Relaxed structures: R-3m MoB2(01-12) on P63mc InN(0001)A

4 cells of MoB2(01-12) on 8 of InN(0001)A, with [01-1-1] along [11-20]; the film is strained by +1.9% and −1.4% in the plane and +0.1% along its normal. The learned potential PET-MAD placed the film on the substrate, for up to three pairs of terminations. DFT then relaxed up to 6 Å on each side of the interface, with the rest of the substrate held and the rest of the film rigid, and the same atoms of each slab alone.

The interface (80 B, 64 In, 40 Mo and 64 N atoms), relaxed in r2SCAN+rVV10:
248
Lattice="7.0808 0 0 0 12.2644 0 0 0 48" pbc="T T F"
N 3.545 2.076 6.655
N 1.802 5.083 6.663
N 5.282 5.09 6.659
N 0.004 8.209 6.655
N 1.742 11.222 6.659
N 5.343 11.216 6.663
In 3.544 4.084 7.239
In 0.004 10.216 7.239
In 1.969 0.907 7.276
In 5.117 0.903 7.274
In 7.08 4.304 7.275
In 1.576 7.035 7.274
In 5.509 7.039 7.276
In 3.539 10.436 7.275
N 1.759 1.03 9.432
N 5.324 1.029 9.43
N 0 4.071 9.431
N 1.783 7.161 9.43
N 5.299 7.162 9.432
N 3.54 10.203 9.431
N 3.54 4.085 9.459
N 0 10.217 9.459
In 0 2.042 10.129
In 3.541 2.064 10.112
In 1.789 5.098 10.11
In 5.292 5.098 10.111
In 0.001 8.197 10.112
In 3.541 8.174 10.129
In 1.752 11.23 10.111
In 5.33 11.23 10.11
N 0 2.044 12.278
N 3.54 2.044 12.278
N 1.77 5.11 12.278
N 5.311 5.11 12.278
N 0 8.176 12.278
N 3.54 8.176 12.278
N 1.77 11.242 12.278
N 5.311 11.242 12.278
In 1.77 1.022 12.973
In 5.311 1.022 12.973
In 0 4.088 12.973
In 3.54 4.088 12.973
In 1.77 7.154 12.973
In 5.311 7.154 12.973
In 0 10.22 12.973
In 3.54 10.22 12.973
N 1.77 1.022 15.14
N 5.311 1.022 15.14
N 0 4.088 15.14
N 3.54 4.088 15.14
N 1.77 7.154 15.14
N 5.311 7.154 15.14
N 0 10.22 15.14
N 3.54 10.22 15.14
In 0 2.044 15.834
In 3.54 2.044 15.834
In 1.77 5.11 15.834
In 5.311 5.11 15.834
In 0 8.176 15.834
In 3.54 8.176 15.834
In 1.77 11.242 15.834
In 5.311 11.242 15.834
N 0 2.044 18.001
N 3.54 2.044 18.001
N 1.77 5.11 18.001
N 5.311 5.11 18.001
N 0 8.176 18.001
N 3.54 8.176 18.001
N 1.77 11.242 18.001
N 5.311 11.242 18.001
In 1.77 1.022 18.695
In 5.311 1.022 18.695
In 0 4.088 18.695
In 3.54 4.088 18.695
In 1.77 7.154 18.695
In 5.311 7.154 18.695
In 0 10.22 18.695
In 3.54 10.22 18.695
N 1.77 1.022 20.863
N 5.311 1.022 20.863
N 0 4.088 20.863
N 3.54 4.088 20.863
N 1.77 7.154 20.863
N 5.311 7.154 20.863
N 0 10.22 20.863
N 3.54 10.22 20.863
In 0 2.044 21.557
In 3.54 2.044 21.557
In 1.77 5.11 21.557
In 5.311 5.11 21.557
In 0 8.176 21.557
In 3.54 8.176 21.557
In 1.77 11.242 21.557
In 5.311 11.242 21.557
N 0.014 2.038 23.728
N 3.586 2.055 23.717
N 1.776 5.105 23.749
N 5.32 5.08 23.706
N 0.012 8.201 23.696
N 5.293 11.25 23.736
N 1.715 11.286 23.725
N 3.518 8.204 23.75
In 5.332 7.141 24.298
In 1.811 1.068 24.428
In 3.56 4.079 24.426
In 7.078 4.064 24.421
In 1.735 7.157 24.395
In 7.055 10.221 24.439
In 3.486 10.29 24.392
In 5.335 1.025 24.455
N 5.341 7.131 26.401
N 5.386 1.02 26.635
N 1.917 1.153 26.567
N 0.013 4.071 26.61
N 3.584 4.112 26.624
N 1.713 7.159 26.616
N 7.027 10.173 26.614
N 3.384 10.324 26.575
In 3.544 8.211 26.912
In 1.786 5.105 27.144
In 5.344 5.186 27.345
In 5.231 11.208 27.311
In 1.608 11.393 27.323
In 0.106 2.043 27.442
In 3.667 2.086 27.418
In 7.004 8.134 27.431
N 0.48 0.338 28.819
N 4.383 8.198 28.84
Mo 5.619 0.45 29.757
Mo 5.583 3.571 29.8
Mo 5.559 6.705 29.831
Mo 5.549 9.62 29.855
B 3.88 2.011 30.01
B 3.903 5.116 30.106
B 3.667 8.165 30.051
B 3.932 11.221 30.129
B 0.691 0.482 30.23
B 0.576 3.526 30.414
B 0.57 6.63 30.54
B 0.55 9.72 30.595
B 3.525 0.494 30.721
B 3.564 3.56 30.742
B 6.947 5.07 30.772
B 6.913 2 30.902
B 3.575 6.606 30.881
B 6.907 8.162 30.939
B 3.587 9.725 30.905
B 6.908 11.272 30.936
Mo 2.003 2.035 31.475
Mo 1.999 5.08 31.475
Mo 1.983 8.166 31.51
Mo 2.003 11.226 31.505
Mo 4.97 2.011 32.169
Mo 4.972 5.084 32.196
Mo 4.969 8.171 32.216
Mo 4.965 11.242 32.231
B 3.297 0.506 32.622
B 3.314 3.553 32.627
B 3.309 6.619 32.657
B 3.309 9.7 32.673
B 0.007 2.028 32.755
B 0.007 5.09 32.782
B 7.069 8.161 32.815
B 0.006 11.227 32.792
B 6.272 0.505 33.431
B 6.273 3.551 33.416
B 6.267 6.616 33.441
B 3.057 2.029 33.495
B 3.054 5.087 33.499
B 3.038 8.158 33.507
B 6.268 9.702 33.452
B 3.043 11.238 33.509
Mo 1.34 0.499 33.958
Mo 1.337 3.559 33.959
Mo 1.33 6.614 33.973
Mo 1.329 9.699 33.992
Mo 4.326 0.498 34.735
Mo 4.326 3.564 34.735
Mo 4.326 6.631 34.735
Mo 4.326 9.697 34.735
B 2.638 2.026 35.203
B 2.638 5.092 35.203
B 2.638 8.158 35.203
B 2.638 11.224 35.203
B 6.464 0.484 35.276
B 6.464 3.55 35.276
B 6.464 6.616 35.276
B 6.464 9.682 35.276
B 2.383 0.493 36.035
B 5.641 2.031 35.961
B 2.383 3.559 36.035
B 5.641 5.097 35.961
B 2.383 6.625 36.035
B 5.641 8.163 35.961
B 2.383 9.692 36.035
B 5.641 11.229 35.961
Mo 0.697 2.021 36.504
Mo 0.697 5.087 36.504
Mo 0.697 8.153 36.504
Mo 0.697 11.219 36.504
Mo 3.686 2.027 37.274
Mo 3.686 5.093 37.274
Mo 3.686 8.159 37.274
Mo 3.686 11.225 37.274
B 1.985 0.491 37.74
B 1.985 3.557 37.74
B 1.985 6.623 37.74
B 1.985 9.689 37.74
B 5.84 2.024 37.801
B 5.84 5.09 37.801
B 5.84 8.156 37.801
B 5.84 11.222 37.801
B 5.024 0.491 38.447
B 5.024 3.557 38.447
B 5.024 6.623 38.447
B 5.024 9.689 38.447
B 1.735 2.024 38.596
B 1.735 5.09 38.596
B 1.735 8.156 38.596
B 1.735 11.223 38.596
Mo 0.073 0.491 39.022
Mo 0.073 3.558 39.022
Mo 0.073 6.624 39.022
Mo 0.073 9.69 39.022
Mo 3.059 0.493 39.751
Mo 3.059 3.559 39.751
Mo 3.059 6.625 39.751
Mo 3.059 9.691 39.751
B 5.216 0.491 40.403
B 5.216 3.557 40.403
B 5.216 6.623 40.403
B 5.216 9.69 40.403
B 1.499 2.025 40.453
B 1.499 5.091 40.453
B 1.499 8.158 40.453
B 1.499 11.224 40.453
B 4.497 2.023 40.656
B 4.497 5.089 40.656
B 4.497 8.155 40.656
B 4.497 11.221 40.656
B 1.129 0.492 41.122
B 1.129 3.558 41.122
B 1.129 6.625 41.122
B 1.129 9.691 41.122
Mo 6.604 2.024 41.395
Mo 6.604 5.09 41.395
Mo 6.604 8.156 41.395
Mo 6.604 11.222 41.395

The strained slab of R-3m MoB2(01-12) alone (80 B and 40 Mo atoms), relaxed in r2SCAN+rVV10:
120
Lattice="7.0808 0 0 0 12.2644 0 0 0 25.6" pbc="T T F"
Mo 5.55 0.506 7.059
Mo 5.55 3.572 7.059
Mo 5.55 6.638 7.059
Mo 5.55 9.704 7.059
B 3.896 2.038 7.25
B 3.896 5.104 7.25
B 3.896 8.171 7.25
B 3.896 11.237 7.25
B 0.578 0.505 7.77
B 0.578 3.571 7.77
B 0.578 6.638 7.77
B 0.578 9.704 7.77
B 3.528 0.505 7.887
B 3.528 3.571 7.887
B 3.528 6.638 7.888
B 3.528 9.704 7.887
B 6.929 2.038 8.009
B 6.929 5.104 8.009
B 6.929 8.171 8.009
B 6.929 11.237 8.009
Mo 2.009 2.038 8.665
Mo 2.009 5.104 8.665
Mo 2.009 8.17 8.665
Mo 2.009 11.236 8.665
Mo 4.992 2.039 9.384
Mo 4.992 5.105 9.384
Mo 4.992 8.171 9.384
Mo 4.992 11.237 9.384
B 3.323 0.506 9.816
B 3.323 3.572 9.816
B 3.323 6.638 9.816
B 3.323 9.704 9.816
B 0.014 2.038 9.976
B 0.014 5.104 9.976
B 0.014 8.17 9.976
B 0.014 11.236 9.976
B 6.283 0.505 10.614
B 6.283 3.571 10.614
B 6.283 6.637 10.614
B 6.283 9.703 10.614
B 3.07 2.039 10.672
B 3.07 5.105 10.672
B 3.07 8.171 10.672
B 3.07 11.238 10.672
Mo 1.353 0.504 11.143
Mo 1.353 3.57 11.143
Mo 1.353 6.636 11.143
Mo 1.353 9.702 11.143
Mo 4.34 0.51 11.914
Mo 4.34 3.576 11.914
Mo 4.34 6.642 11.914
Mo 4.34 9.708 11.914
B 2.652 2.037 12.382
B 2.652 5.103 12.382
B 2.652 8.169 12.382
B 2.652 11.236 12.382
B 6.478 0.495 12.455
B 6.478 3.561 12.455
B 6.478 6.627 12.455
B 6.478 9.693 12.455
B 5.655 2.042 13.14
B 5.655 5.108 13.14
B 5.655 8.174 13.14
B 5.655 11.24 13.14
B 2.397 0.505 13.214
B 2.397 3.571 13.214
B 2.397 6.637 13.214
B 2.397 9.703 13.214
Mo 0.711 2.032 13.683
Mo 0.711 5.098 13.683
Mo 0.711 8.164 13.683
Mo 0.711 11.23 13.683
Mo 3.701 2.038 14.453
Mo 3.701 5.104 14.453
Mo 3.701 8.17 14.453
Mo 3.701 11.236 14.453
B 1.999 0.502 14.919
B 1.999 3.568 14.919
B 1.999 6.634 14.919
B 1.999 9.7 14.919
B 5.855 2.035 14.98
B 5.855 5.101 14.98
B 5.855 8.168 14.98
B 5.855 11.234 14.98
B 5.038 0.502 15.627
B 5.038 3.568 15.627
B 5.038 6.634 15.627
B 5.038 9.7 15.627
B 1.749 2.036 15.775
B 1.749 5.102 15.775
B 1.749 8.168 15.775
B 1.749 11.234 15.775
Mo 0.087 0.503 16.201
Mo 0.087 3.569 16.201
Mo 0.087 6.635 16.201
Mo 0.087 9.701 16.201
Mo 3.073 0.504 16.93
Mo 3.073 3.57 16.93
Mo 3.073 6.637 16.93
Mo 3.073 9.703 16.93
B 5.23 0.503 17.582
B 1.514 2.037 17.632
B 5.23 3.569 17.582
B 1.514 5.103 17.632
B 5.23 6.635 17.582
B 1.514 8.169 17.632
B 5.23 9.701 17.582
B 1.514 11.235 17.632
B 4.511 2.034 17.835
B 4.511 5.1 17.835
B 4.511 8.166 17.835
B 4.511 11.232 17.835
B 1.143 0.504 18.302
B 1.143 3.57 18.302
B 1.143 6.636 18.302
B 1.143 9.702 18.302
Mo 6.618 2.035 18.575
Mo 6.618 5.101 18.575
Mo 6.618 8.167 18.575
Mo 6.618 11.233 18.575

The interface (80 B, 64 In, 40 Mo and 64 N atoms), relaxed in r2SCAN+rVV10:
248
Lattice="7.0808 0 0 0 12.2644 0 0 0 50.4" pbc="T T F"
In 5.3 1.017 7.274
In 1.76 7.149 7.274
N 5.31 1.019 9.466
N 1.769 7.151 9.466
N 1.77 1.018 9.68
N 3.542 4.084 9.68
N 7.08 4.084 9.675
N 5.31 7.15 9.68
N 0.002 10.217 9.68
N 3.539 10.216 9.675
In 0.01 2.048 10.142
In 3.529 2.047 10.146
In 1.77 5.094 10.144
In 5.311 5.106 10.087
In 3.55 8.18 10.142
In 7.07 8.179 10.146
In 1.771 11.238 10.087
In 5.311 11.226 10.144
N 3.55 2.038 12.346
N 7.071 2.038 12.343
N 1.77 5.12 12.345
N 5.31 5.11 12.329
N 0.009 8.171 12.346
N 3.531 8.17 12.343
N 1.77 11.242 12.329
N 5.311 11.252 12.345
In 1.77 1.017 12.962
In 5.311 1.021 12.994
In 3.545 4.089 12.963
In 7.077 4.089 12.963
In 5.311 7.149 12.962
In 1.771 7.153 12.994
In 0.004 10.221 12.963
In 3.537 10.221 12.963
N 1.77 1.022 15.151
N 5.311 1.022 15.151
N 0 4.088 15.151
N 3.54 4.088 15.151
N 1.77 7.154 15.151
N 5.311 7.154 15.151
N 0 10.22 15.151
N 3.54 10.22 15.151
In 0 2.044 15.845
In 3.54 2.044 15.845
In 1.77 5.11 15.845
In 5.311 5.11 15.845
In 0 8.176 15.845
In 3.54 8.176 15.845
In 1.77 11.242 15.845
In 5.311 11.242 15.845
N 0 2.044 18.013
N 3.54 2.044 18.013
N 1.77 5.11 18.013
N 5.311 5.11 18.013
N 0 8.176 18.013
N 3.54 8.176 18.013
N 1.77 11.242 18.013
N 5.311 11.242 18.013
In 1.77 1.022 18.707
In 5.311 1.022 18.707
In 0 4.088 18.707
In 3.54 4.088 18.707
In 1.77 7.154 18.707
In 5.311 7.154 18.707
In 0 10.22 18.707
In 3.54 10.22 18.707
N 1.77 1.022 20.874
N 5.311 1.022 20.874
N 0 4.088 20.874
N 3.54 4.088 20.874
N 1.77 7.154 20.874
N 5.311 7.154 20.874
N 0 10.22 20.874
N 3.54 10.22 20.874
In 0 2.044 21.569
In 3.54 2.044 21.569
In 1.77 5.11 21.569
In 5.311 5.11 21.569
In 0 8.176 21.569
In 3.54 8.176 21.569
In 1.77 11.242 21.569
In 5.311 11.242 21.569
N 0 2.044 23.736
N 3.54 2.044 23.736
N 1.77 5.11 23.736
N 5.311 5.11 23.736
N 0 8.176 23.736
N 3.54 8.176 23.736
N 1.77 11.242 23.736
N 5.311 11.242 23.736
In 1.77 1.022 24.43
In 5.311 1.022 24.43
In 0 4.088 24.43
In 3.54 4.088 24.43
In 1.77 7.154 24.43
In 5.311 7.154 24.43
In 0 10.22 24.43
In 3.54 10.22 24.43
N 5.174 1.029 26.538
N 0.064 4.115 26.605
N 3.578 4.061 26.645
N 1.84 7.143 26.592
N 5.301 7.27 26.596
N 0.084 10.2 26.619
N 3.534 10.189 26.647
N 1.688 1.093 26.654
In 5.352 5.195 27.118
In 5.348 11.251 27.067
In 6.92 2.05 27.256
In 1.841 5.141 27.29
In 0.076 8.112 27.305
In 1.819 11.319 27.286
In 3.49 2.04 27.439
In 3.513 8.156 27.469
N 5.782 2.527 29.065
N 5.466 5.427 29.224
N 5.524 11.421 29.188
N 1.921 5.12 29.494
N 0.27 8.121 29.459
N 1.919 11.281 29.492
N 2.775 2.165 29.676
In 7.051 4.106 29.726
N 3.53 8.236 29.739
In 0.049 10.176 29.692
In 3.987 4.085 29.871
In 3.895 10.328 29.902
In 5.493 7.263 30.258
In 5.614 0.925 30.384
Mo 1.942 8.197 31.332
Mo 2.079 2.099 31.379
Mo 1.971 5.191 31.465
Mo 1.96 11.353 31.509
B 0.367 0.611 31.932
B 0.361 6.726 31.946
B 0.348 3.641 31.962
B 0.351 9.782 31.978
B 4.003 5.16 32.175
B 4 11.301 32.179
B 3.977 8.234 32.326
B 4.035 2.1 32.379
B 0.026 5.194 32.649
B 3.228 6.694 32.631
B 3.235 0.55 32.693
B 0.08 2.133 32.685
B 3.245 3.659 32.714
B 0.035 8.259 32.655
B 3.235 9.777 32.683
B 0.026 11.326 32.667
Mo 5.439 0.614 33.214
Mo 5.445 3.636 33.245
Mo 5.436 6.748 33.194
Mo 5.44 9.773 33.246
Mo 1.321 0.59 34.016
Mo 1.332 3.651 34.014
Mo 1.322 6.74 33.995
Mo 1.333 9.766 34.002
B 6.746 2.125 34.431
B 6.737 5.196 34.423
B 6.743 8.254 34.422
B 6.733 11.317 34.432
B 3.453 6.723 34.535
B 3.446 0.586 34.563
B 3.451 3.647 34.568
B 3.453 9.772 34.551
B 2.635 2.119 35.219
B 2.64 5.193 35.203
B 2.639 8.249 35.208
B 2.639 11.307 35.206
B 6.482 0.591 35.278
B 6.473 3.66 35.271
B 6.483 6.726 35.267
B 6.477 9.783 35.272
Mo 4.788 2.115 35.74
Mo 4.79 5.194 35.728
Mo 4.787 8.248 35.736
Mo 4.79 11.318 35.73
Mo 0.699 2.124 36.502
Mo 0.699 5.19 36.502
Mo 0.699 8.256 36.502
Mo 0.699 11.322 36.502
B 6.091 0.585 36.97
B 2.837 2.109 37.043
B 6.091 3.651 36.97
B 2.837 5.175 37.043
B 6.091 6.717 36.97
B 2.837 8.241 37.043
B 6.091 9.783 36.97
B 2.837 11.307 37.043
B 2.014 0.59 37.728
B 2.014 3.656 37.728
B 2.014 6.722 37.728
B 2.014 9.788 37.728
B 5.837 2.119 37.802
B 5.837 5.185 37.802
B 5.837 8.251 37.802
B 5.837 11.317 37.802
Mo 4.151 0.58 38.271
Mo 4.151 3.646 38.271
Mo 4.151 6.712 38.271
Mo 4.151 9.778 38.271
Mo 0.059 0.586 39.041
Mo 0.059 3.652 39.041
Mo 0.059 6.718 39.041
Mo 0.059 9.784 39.041
B 5.439 2.116 39.507
B 5.439 5.182 39.507
B 5.439 8.248 39.507
B 5.439 11.314 39.507
B 2.213 0.583 39.568
B 2.213 3.649 39.568
B 2.213 6.715 39.568
B 2.213 9.781 39.568
B 1.396 2.116 40.214
B 1.396 5.182 40.214
B 1.396 8.248 40.214
B 1.396 11.314 40.214
B 5.188 0.583 40.363
B 5.188 3.65 40.363
B 5.188 6.716 40.363
B 5.188 9.782 40.363
Mo 3.526 2.117 40.788
Mo 3.526 5.183 40.788
Mo 3.526 8.249 40.788
Mo 3.526 11.315 40.788
Mo 6.513 2.118 41.518
Mo 6.513 5.184 41.518
Mo 6.513 8.25 41.518
Mo 6.513 11.316 41.518
B 4.953 0.584 42.219
B 1.589 2.116 42.17
B 4.953 3.651 42.219
B 1.589 5.183 42.17
B 4.953 6.717 42.219
B 1.589 8.249 42.17
B 4.953 9.783 42.219
B 1.589 11.315 42.17
B 0.87 0.582 42.423
B 0.87 3.648 42.423
B 0.87 6.714 42.423
B 0.87 9.78 42.423
B 4.582 2.118 42.889
B 4.582 5.184 42.889
B 4.582 8.25 42.889
B 4.582 11.316 42.889
Mo 2.977 0.583 43.163
Mo 2.977 3.649 43.163
Mo 2.977 6.715 43.163
Mo 2.977 9.781 43.163
